Relaxed structures: Al0.1875Ga0.8125As/In0.5625Ga0.4375As0.0625P0.9375 on GaAs(001)

Each layer is strained to the substrate's lattice, and an alloy is one quasirandom cell.

A superlattice of the two layers (Al4As25Ga30In14P23), relaxed in r2SCAN:
96
Lattice="7.9917 0 0 0 7.9917 0 0 0 34.2092" pbc="T T T"
Ga 4.01 4.012 0.727
Ga 7.975 4.01 0.687
Ga 4.009 7.978 0.744
Al 7.972 7.977 0.672
As 1.988 4.017 2.103
As 6.002 3.998 2.137
As 1.977 7.969 2.099
As 6.01 7.988 2.135
Ga 1.993 1.996 3.501
Ga 5.998 1.996 3.537
Ga 1.992 5.994 3.537
Ga 5.999 5.994 3.543
As 0.009 1.997 4.942
As 3.987 1.997 4.933
As 3.994 5.993 4.946
As 0.002 5.994 4.957
Al 0.003 0.003 6.353
Ga 3.993 0.002 6.359
Al 0.003 3.992 6.351
Ga 3.993 3.993 6.357
As 1.994 0 7.769
As 5.999 0.002 7.765
As 1.995 3.995 7.766
As 5.998 3.994 7.762
Ga 1.997 2 9.18
Ga 5.996 2 9.18
Ga 1.998 5.991 9.181
Ga 5.996 5.991 9.181
As 0.002 1.997 10.604
As 3.996 1.999 10.577
As 0.003 5.995 10.608
As 3.995 5.993 10.583
Al 0.005 0.003 12.023
Ga 3.995 0.004 11.984
Ga 0.004 3.993 12.024
Ga 3.996 3.992 11.986
As 2.024 0.01 13.42
As 5.973 0.003 13.404
As 2.024 3.986 13.426
As 5.972 3.992 13.413
Ga 5.953 1.993 14.828
Ga 2.044 5.997 14.82
Ga 5.954 5.998 14.814
Ga 2.049 1.995 14.862
As 0.002 6.005 16.125
As 7.979 1.986 16.162
As 4.022 1.995 16.34
As 4.002 5.996 16.298
Ga 4.019 4.017 17.75
In 7.971 4.013 17.75
Ga 4.012 7.969 17.763
In 7.974 7.973 17.791
P 2.1 3.995 19.109
P 2.115 0.001 19.156
P 5.894 4.086 19.193
P 5.874 7.898 19.219
In 5.94 2.006 20.647
Ga 5.933 5.981 20.616
In 2.066 2.021 20.667
In 2.051 5.971 20.662
P 7.867 5.999 21.974
P 7.99 1.981 22.103
P 4.121 5.904 22.129
P 4.014 2.095 22.262
Ga 4.083 4.038 23.584
In 7.907 4.029 23.561
In 7.943 7.946 23.602
In 4.031 7.956 23.607
As 2.099 4.103 24.98
P 5.889 3.999 25.106
P 2.003 7.883 25.077
P 5.974 0.004 25.191
Ga 5.947 5.983 26.45
In 2.051 1.982 26.487
Ga 5.938 2.015 26.466
Ga 2.05 6.013 26.477
P 7.986 5.977 27.668
P 7.874 2.014 27.783
P 4.011 5.998 27.869
P 4.115 1.998 27.984
In 7.943 7.951 29.229
Ga 4.037 4.036 29.258
In 7.953 4.037 29.255
Ga 4.045 7.955 29.261
P 2.098 4.001 30.592
P 2.09 7.989 30.579
P 5.893 4.114 30.729
P 5.9 7.874 30.73
In 2.039 1.996 32.111
In 5.957 1.999 32.123
In 2.028 5.997 32.123
Ga 5.946 5.993 32.166
P 7.897 5.992 33.538
P 0.004 1.999 33.616
P 4.074 5.998 33.618
P 3.995 1.997 33.694
